Relaxed structures: Pm-3m KZnF3(110) on R-3m RbTmS2(10-14)

3 cells of KZnF3(110) on 2 of RbTmS2(10-14), with [001] along [1-210]; the film is strained by +3.8% and −1.3% in the plane and −1.1% along its normal. The learned potential PET-MAD placed the film on the substrate, for up to three pairs of terminations. DFT then relaxed up to 6 Å on each side of the interface, with the rest of the substrate held and the rest of the film rigid, and the same atoms of each slab alone.

The interface (63 F, 21 K, 14 Rb, 28 S, 14 Tm and 21 Zn atoms), relaxed in r2SCAN+rVV10:
161
Lattice="3.9817 0 0 0 17.7735 0 0 0 53.76" pbc="T T F"
Rb 0.005 6.9 6.993
Rb 0.005 15.787 6.993
S 1.992 0.661 7.05
S 1.992 9.548 7.05
Tm 0 2.396 7.497
S 1.991 4.309 7.484
Tm 0 11.283 7.497
S 1.991 13.196 7.484
S 0 2.485 10.146
S 0 11.372 10.146
Rb 1.993 8.766 10.244
Rb 1.993 17.653 10.244
Tm 1.99 4.403 10.251
Tm 1.99 13.29 10.251
S 3.981 6.242 10.461
S 3.981 15.129 10.461
S 1.991 4.356 13.037
S 1.991 13.243 13.037
Rb 0 1.751 13.269
Tm 0 6.194 13.269
Rb 0 10.637 13.269
Tm 0 15.081 13.269
S 1.991 8.032 13.501
S 1.991 16.919 13.501
S 0 6.14 15.988
S 0 15.027 15.988
Rb 1.991 3.535 16.22
Tm 1.991 7.978 16.22
Rb 1.991 12.421 16.22
Tm 1.991 16.865 16.22
S 0 0.929 16.451
S 0 9.816 16.451
S 1.991 7.924 18.939
S 1.991 16.811 18.939
Tm 0 0.875 19.171
Rb 0 5.319 19.171
Tm 0 9.762 19.171
Rb 0 14.205 19.171
S 1.991 2.713 19.402
S 1.991 11.6 19.402
S 0.002 0.827 21.887
S 0.001 9.751 21.89
Tm 1.993 2.665 22.132
Tm 1.992 11.588 22.132
Rb 1.993 7.122 22.194
Rb 1.993 16.02 22.167
S 0.002 13.451 22.344
S 0.003 4.501 22.357
S 1.994 11.604 24.824
S 1.994 2.559 24.856
Rb 0.002 0.049 25
Rb 0.001 8.902 25.037
Tm 0.004 4.426 25.068
Tm 0.003 13.431 25.053
S 1.994 6.186 25.439
S 1.993 15.257 25.574
F 0.007 12.93 27.188
F 0.008 3.918 27.261
F 0.011 9.754 27.464
K 2.001 11.301 28.092
F 2.003 2.182 28.516
K 2.002 5.363 28.464
Zn 0.012 2.5 28.575
Zn 0.014 14.179 28.637
K 2.004 17.09 28.577
F 2.004 8.083 28.698
Zn 0.013 8.358 28.716
F 2.004 14.362 28.793
F 0.013 0.844 29.765
F 0.013 6.687 29.841
F 0.013 15.831 29.839
F 0.014 12.758 30.012
F 0.013 3.799 30.054
F 0.014 9.683 30.177
K 2.004 2.416 31.397
F 2.004 5.345 31.396
Zn 0.013 5.372 31.381
K 2.004 8.349 31.432
Zn 0.014 11.272 31.373
F 2.005 11.317 31.436
K 2.005 14.134 31.434
Zn 0.013 17.214 31.363
F 2.004 17.258 31.351
F 0.013 0.922 32.787
F 0.013 3.884 32.787
F 0.013 6.846 32.787
F 0.013 9.809 32.787
F 0.013 12.771 32.787
F 0.013 15.733 32.787
Zn 0.013 2.403 34.198
F 2.004 2.403 34.198
K 2.004 5.365 34.198
Zn 0.013 8.327 34.198
F 2.004 8.327 34.198
K 2.004 11.29 34.198
Zn 0.013 14.252 34.198
F 2.004 14.252 34.198
K 2.004 17.214 34.198
F 0.013 0.922 35.609
F 0.013 3.884 35.609
F 0.013 6.846 35.609
F 0.013 9.809 35.609
F 0.013 12.771 35.609
F 0.013 15.733 35.609
K 2.004 2.403 37.021
Zn 0.013 5.365 37.021
F 2.004 5.365 37.021
K 2.004 8.327 37.021
Zn 0.013 11.29 37.021
F 2.004 11.29 37.021
K 2.004 14.252 37.021
Zn 0.013 17.214 37.021
F 2.004 17.214 37.021
F 0.013 0.922 38.432
F 0.013 3.884 38.432
F 0.013 6.846 38.432
F 0.013 9.809 38.432
F 0.013 12.771 38.432
F 0.013 15.733 38.432
Zn 0.013 2.403 39.843
F 2.004 2.403 39.843
K 2.004 5.365 39.843
Zn 0.013 8.327 39.843
F 2.004 8.327 39.843
K 2.004 11.29 39.843
Zn 0.013 14.252 39.843
F 2.004 14.252 39.843
K 2.004 17.214 39.843
F 0.013 0.922 41.254
F 0.013 3.884 41.254
F 0.013 6.846 41.254
F 0.013 9.809 41.254
F 0.013 12.771 41.254
F 0.013 15.733 41.254
K 2.005 2.344 42.657
Zn 0.012 5.358 42.669
F 2.003 5.4 42.674
K 2.005 8.269 42.657
Zn 0.012 11.282 42.669
F 2.003 11.324 42.674
K 2.005 14.193 42.657
Zn 0.012 17.207 42.669
F 2.003 17.249 42.674
F 0.013 3.763 43.916
F 0.013 9.687 43.916
F 0.013 15.612 43.916
F 0.012 0.804 44.224
F 0.012 6.729 44.224
F 0.012 12.653 44.224
Zn 0.014 2.441 45.425
Zn 0.014 8.365 45.425
Zn 0.014 14.29 45.425
F 2.004 2.088 45.506
F 2.004 8.012 45.506
F 2.004 13.937 45.506
K 2.001 5.183 45.568
K 2.001 11.108 45.568
K 2.001 17.032 45.568
F 0.01 3.883 46.628
F 0.01 9.808 46.628
F 0.01 15.732 46.628

The strained slab of Pm-3m KZnF3(110) alone (63 F, 21 K and 21 Zn atoms), relaxed in r2SCAN+rVV10:
105
Lattice="3.9817 0 0 0 17.7735 0 0 0 33.6" pbc="T T F"
F 0.015 3.895 7.199
F 0.014 9.822 7.2
F 0.016 15.745 7.2
K 2.006 5.212 8.228
K 2.005 11.138 8.228
K 2.007 17.061 8.229
F 2.006 2.118 8.327
F 2.006 8.041 8.325
F 2.006 13.966 8.326
Zn 0.015 2.461 8.408
Zn 0.015 8.386 8.407
Zn 0.016 14.31 8.407
F 0.015 0.812 9.582
F 0.015 6.738 9.583
F 0.016 12.662 9.582
F 0.015 3.782 9.915
F 0.015 9.706 9.915
F 0.015 15.631 9.915
Zn 0.015 5.382 11.147
F 2.006 5.424 11.146
Zn 0.016 11.306 11.147
F 2.007 11.35 11.146
Zn 0.016 17.231 11.148
F 2.007 17.274 11.146
K 2.006 2.372 11.175
K 2.006 8.294 11.174
K 2.006 14.219 11.175
F 0.016 0.945 12.566
F 0.016 3.907 12.566
F 0.016 6.869 12.566
F 0.016 9.832 12.566
F 0.016 12.794 12.566
F 0.016 15.756 12.566
Zn 0.016 2.426 13.977
F 2.007 2.426 13.977
K 2.007 5.388 13.977
Zn 0.016 8.35 13.977
F 2.007 8.35 13.977
K 2.007 11.313 13.977
Zn 0.016 14.275 13.977
F 2.007 14.275 13.977
K 2.007 17.237 13.977
F 0.016 0.945 15.388
F 0.016 3.907 15.388
F 0.016 6.869 15.388
F 0.016 9.832 15.388
F 0.016 12.794 15.388
F 0.016 15.756 15.388
K 2.007 2.426 16.799
Zn 0.016 5.388 16.799
F 2.007 5.388 16.799
K 2.007 8.35 16.799
Zn 0.016 11.313 16.799
F 2.007 11.313 16.799
K 2.007 14.275 16.799
Zn 0.016 17.237 16.799
F 2.007 17.237 16.799
F 0.016 0.945 18.21
F 0.016 3.907 18.21
F 0.016 6.869 18.21
F 0.016 9.832 18.21
F 0.016 12.794 18.21
F 0.016 15.756 18.21
Zn 0.016 2.426 19.621
F 2.007 2.426 19.621
K 2.007 5.388 19.621
Zn 0.016 8.35 19.621
F 2.007 8.35 19.621
K 2.007 11.313 19.621
Zn 0.016 14.275 19.621
F 2.007 14.275 19.621
K 2.007 17.237 19.621
F 0.016 0.945 21.032
F 0.016 3.907 21.032
F 0.016 6.869 21.032
F 0.016 9.832 21.032
F 0.016 12.794 21.032
F 0.016 15.756 21.032
K 2.008 2.367 22.435
Zn 0.015 5.381 22.447
K 2.008 8.292 22.435
Zn 0.015 11.305 22.447
K 2.008 14.216 22.435
Zn 0.015 17.23 22.447
F 2.006 5.423 22.453
F 2.006 11.347 22.453
F 2.006 17.272 22.453
F 0.016 3.786 23.694
F 0.016 9.71 23.694
F 0.016 15.635 23.694
F 0.015 0.827 24.003
F 0.015 6.752 24.003
F 0.015 12.676 24.003
Zn 0.017 2.464 25.203
Zn 0.017 8.388 25.203
Zn 0.017 14.313 25.203
F 2.007 2.111 25.284
K 2.004 5.206 25.347
F 2.007 8.035 25.284
K 2.004 11.131 25.347
F 2.007 13.96 25.284
K 2.004 17.055 25.347
F 0.013 3.906 26.407
F 0.013 9.831 26.407
F 0.013 15.755 26.407
